Relaxed structures: P-42m AgIn5Se8(001) on C2/m Ga2O3(100)

2 cells of AgIn5Se8(001) on 4 of Ga2O3(100), with [100] along [010]; the film is strained by +4.7% and +0.0% in the plane and −2.6% along its normal. The learned potential PET-MAD placed the film on the substrate, for up to three pairs of terminations. DFT then relaxed up to 6 Å on each side of the interface, with the rest of the substrate held and the rest of the film rigid, and the same atoms of each slab alone.

The interface (4 Ag, 64 Ga, 20 In, 96 O and 32 Se atoms), relaxed in r2SCAN+rVV10:
216
Lattice="6.0793 0 0 0 11.6139 0 0 0 60.48" pbc="T T F"
O 1.518 1.219 7.703
O 4.557 1.219 7.703
O 1.52 4.522 7.722
O 4.559 4.522 7.722
O 1.518 7.026 7.703
O 4.557 7.026 7.703
O 1.52 10.329 7.722
O 4.559 10.329 7.722
Ga 3.038 5.777 7.98
Ga 6.077 5.777 7.98
Ga 3.038 11.584 7.98
Ga 6.077 11.584 7.98
Ga 1.519 2.866 8.581
Ga 4.559 2.866 8.581
Ga 1.519 8.673 8.581
Ga 4.559 8.673 8.581
O -0.001 2.855 9.643
O 3.039 2.855 9.643
O -0.001 8.661 9.643
O 3.039 8.661 9.643
O 0 5.8 9.871
O 3.04 5.8 9.871
O 0 11.607 9.871
O 3.04 11.607 9.871
Ga 1.52 5.769 10.886
Ga 4.559 5.769 10.886
Ga 1.52 11.575 10.886
Ga 4.559 11.575 10.886
Ga 3.038 2.958 11.592
Ga 6.077 2.958 11.592
Ga 3.038 8.765 11.592
Ga 6.077 8.765 11.592
O 1.518 4.153 11.727
O 4.558 4.153 11.727
O 1.518 9.96 11.727
O 4.558 9.96 11.727
O 1.519 1.573 11.796
O 4.559 1.573 11.796
O 1.519 7.38 11.796
O 4.559 7.38 11.796
O 0 2.749 13.615
O 3.04 2.749 13.615
O 0 8.556 13.615
O 3.04 8.556 13.615
O 0 0.141 13.703
O 3.04 0.141 13.703
O 0 5.948 13.703
O 3.04 5.948 13.703
Ga 1.52 1.353 13.783
Ga 4.559 1.353 13.783
Ga 1.52 7.16 13.783
Ga 4.559 7.16 13.783
Ga 0 4.341 14.591
Ga 3.04 4.341 14.591
Ga 0 10.148 14.591
Ga 3.04 10.148 14.591
O 1.52 4.299 15.63
O 4.559 4.299 15.63
O 1.52 10.106 15.63
O 4.559 10.106 15.63
O 1.52 1.485 15.714
O 4.559 1.485 15.714
O 1.52 7.292 15.714
O 4.559 7.292 15.714
Ga 0 1.442 16.752
Ga 3.04 1.442 16.752
Ga 0 7.249 16.752
Ga 3.04 7.249 16.752
Ga 1.52 4.431 17.56
Ga 4.559 4.431 17.56
O 0 5.643 17.64
O 3.04 5.643 17.64
Ga 1.52 10.237 17.56
Ga 4.559 10.237 17.56
O 0 11.45 17.64
O 3.04 11.45 17.64
O 0 3.035 17.728
O 3.04 3.035 17.728
O 0 8.842 17.728
O 3.04 8.842 17.728
O 1.52 1.599 19.645
O 4.559 1.599 19.645
O 1.52 4.206 19.557
O 4.559 4.206 19.557
O 1.52 7.406 19.645
O 4.559 7.406 19.645
O 1.52 10.013 19.557
O 4.559 10.013 19.557
Ga 0 2.811 19.725
Ga 3.04 2.811 19.725
Ga 0 8.618 19.725
Ga 3.04 8.618 19.725
Ga 1.52 5.799 20.532
Ga 4.559 5.799 20.532
Ga 1.52 11.606 20.532
Ga 4.559 11.606 20.532
O 0 5.756 21.571
O 3.04 5.756 21.571
O 0 11.563 21.571
O 3.04 11.563 21.571
O 0 2.942 21.655
O 3.04 2.942 21.655
O 0 8.749 21.655
O 3.04 8.749 21.655
Ga 1.52 2.9 22.694
Ga 4.559 2.9 22.694
Ga 1.52 8.707 22.694
Ga 4.559 8.707 22.694
Ga 0 0.081 23.501
Ga 3.04 0.081 23.501
Ga 0 5.888 23.501
Ga 3.04 5.888 23.501
O 1.52 1.293 23.581
O 4.559 1.293 23.581
O 1.52 7.1 23.581
O 4.559 7.1 23.581
O 1.52 4.492 23.669
O 4.559 4.492 23.669
O 1.52 10.299 23.669
O 4.559 10.299 23.669
O 0.003 5.662 25.488
O 3.038 5.664 25.489
O 0.003 11.473 25.494
O 3.036 11.475 25.496
O 0.004 3.079 25.573
O 3.036 3.08 25.566
O 0.003 8.891 25.56
O 3.038 8.891 25.563
Ga 1.521 4.278 25.677
Ga 4.559 4.273 25.675
Ga 1.52 10.092 25.682
Ga 4.56 10.089 25.679
Ga 0.011 1.464 26.425
Ga 3.027 1.47 26.424
Ga 0.01 7.275 26.397
Ga 3.035 7.275 26.403
O 4.558 1.441 27.419
O 1.52 7.234 27.431
O 4.564 7.234 27.406
O 1.519 1.442 27.46
O 1.523 4.392 27.628
O 4.558 4.391 27.618
O 1.518 10.186 27.631
O 4.562 10.185 27.621
Ga 6.077 4.35 28.661
Ga 3.044 4.371 28.683
Ga 3.043 10.194 28.677
Ga 6.076 10.181 28.686
Ga 4.558 1.457 29.306
Ga 1.537 7.285 29.33
Ga 4.551 7.288 29.282
Ga 1.518 1.459 29.386
O 6.065 0.212 29.541
O 3.049 2.72 29.529
O 3.049 8.53 29.508
O 6.076 8.517 29.546
O 3.051 0.202 29.585
O 6.065 2.732 29.572
O 3.054 6.013 29.578
O 6.076 5.997 29.572
Ag 6.063 5.676 32.017
Se 1.49 1.37 32.346
Se 4.556 10.078 32.268
Se 4.282 3.985 32.373
Se 1.726 7.425 32.418
In 3.03 11.485 33.734
In 6.044 2.735 33.847
In 6.005 8.726 33.835
In 3.015 5.682 33.862
Se 4.608 1.194 35.476
Se 1.347 4.378 35.473
Se 4.664 7.041 35.455
Se 1.413 10.218 35.469
In 3.002 2.796 36.749
In 3.002 8.603 36.749
Se 1.358 1.202 38.009
Se 4.647 4.391 38.007
Se 1.358 7.009 38.009
Se 4.647 10.198 38.007
In 6.043 2.798 39.643
In 6.043 8.605 39.643
In 3.003 5.698 39.662
In 3.003 11.505 39.662
Se 4.391 1.492 41.127
Se 1.613 4.102 41.13
Se 4.391 7.299 41.127
Se 1.613 9.909 41.13
Ag 6.04 5.701 42.451
Ag 6.04 11.508 42.451
Se 1.615 1.493 43.768
Se 4.389 4.1 43.768
Se 1.615 7.3 43.768
Se 4.389 9.907 43.768
In 3.003 5.701 45.234
In 3.003 11.508 45.234
In 6.043 2.797 45.255
In 6.043 8.604 45.255
Se 4.633 1.215 46.889
Se 1.373 4.379 46.891
Se 4.633 7.022 46.889
Se 1.373 10.186 46.891
In 3.002 2.796 48.172
In 3.002 8.603 48.172
Se 4.601 4.406 49.44
Se 1.4 6.996 49.438
Se 1.35 1.235 49.472
Se 4.654 10.169 49.467
In 6.072 2.927 51.09
In 6.018 8.483 51.088
In 3.006 11.51 51.083
In 3 5.7 51.168
Se 4.298 1.618 52.565
Se 1.476 4.269 52.629
Se 4.521 7.145 52.618
Se 1.712 9.79 52.565
Ag 6.042 11.51 52.741

The strained slab of P-42m AgIn5Se8(001) alone (4 Ag, 20 In and 32 Se atoms), relaxed in r2SCAN+rVV10:
56
Lattice="6.0793 0 0 0 11.6139 0 0 0 33.6" pbc="T T F"
Ag 6.044 5.702 6.512
Se 1.48 1.325 6.63
Se 4.537 10.075 6.635
Se 4.301 3.979 6.693
Se 1.715 7.417 6.698
In 3.004 11.506 8.089
In 6.075 2.67 8.17
In 3.005 5.697 8.179
In 6.02 8.73 8.172
Se 4.605 1.188 9.818
Se 1.355 4.356 9.79
Se 4.659 7.041 9.788
Se 1.411 10.209 9.821
In 3.007 2.794 11.096
In 3.007 8.601 11.096
Se 1.363 1.201 12.356
Se 4.652 4.389 12.355
Se 1.363 7.008 12.356
Se 4.652 10.196 12.355
In 6.048 2.796 13.991
In 3.007 5.697 14.009
In 6.048 8.603 13.991
In 3.007 11.504 14.009
Se 4.396 1.491 15.474
Se 1.618 4.101 15.477
Se 4.396 7.298 15.474
Se 1.618 9.908 15.477
Ag 6.045 5.7 16.799
Ag 6.045 11.507 16.799
Se 1.619 1.491 18.115
Se 4.394 4.098 18.115
Se 1.619 7.298 18.115
Se 4.394 9.905 18.115
In 6.047 2.796 19.602
In 3.007 5.699 19.581
In 6.047 8.603 19.602
In 3.007 11.506 19.581
Se 4.638 1.213 21.236
Se 1.378 4.378 21.239
Se 4.638 7.02 21.236
Se 1.378 10.185 21.239
In 3.007 2.794 22.52
In 3.007 8.601 22.52
Se 1.355 1.234 23.819
Se 4.606 4.404 23.787
Se 1.405 6.995 23.785
Se 4.658 10.168 23.814
In 6.077 2.925 25.438
In 6.022 8.482 25.435
In 3.011 11.509 25.431
In 3.005 5.698 25.515
Se 4.303 1.617 26.912
Se 1.716 9.788 26.913
Se 1.48 4.268 26.976
Se 4.526 7.143 26.965
Ag 6.047 11.508 27.088
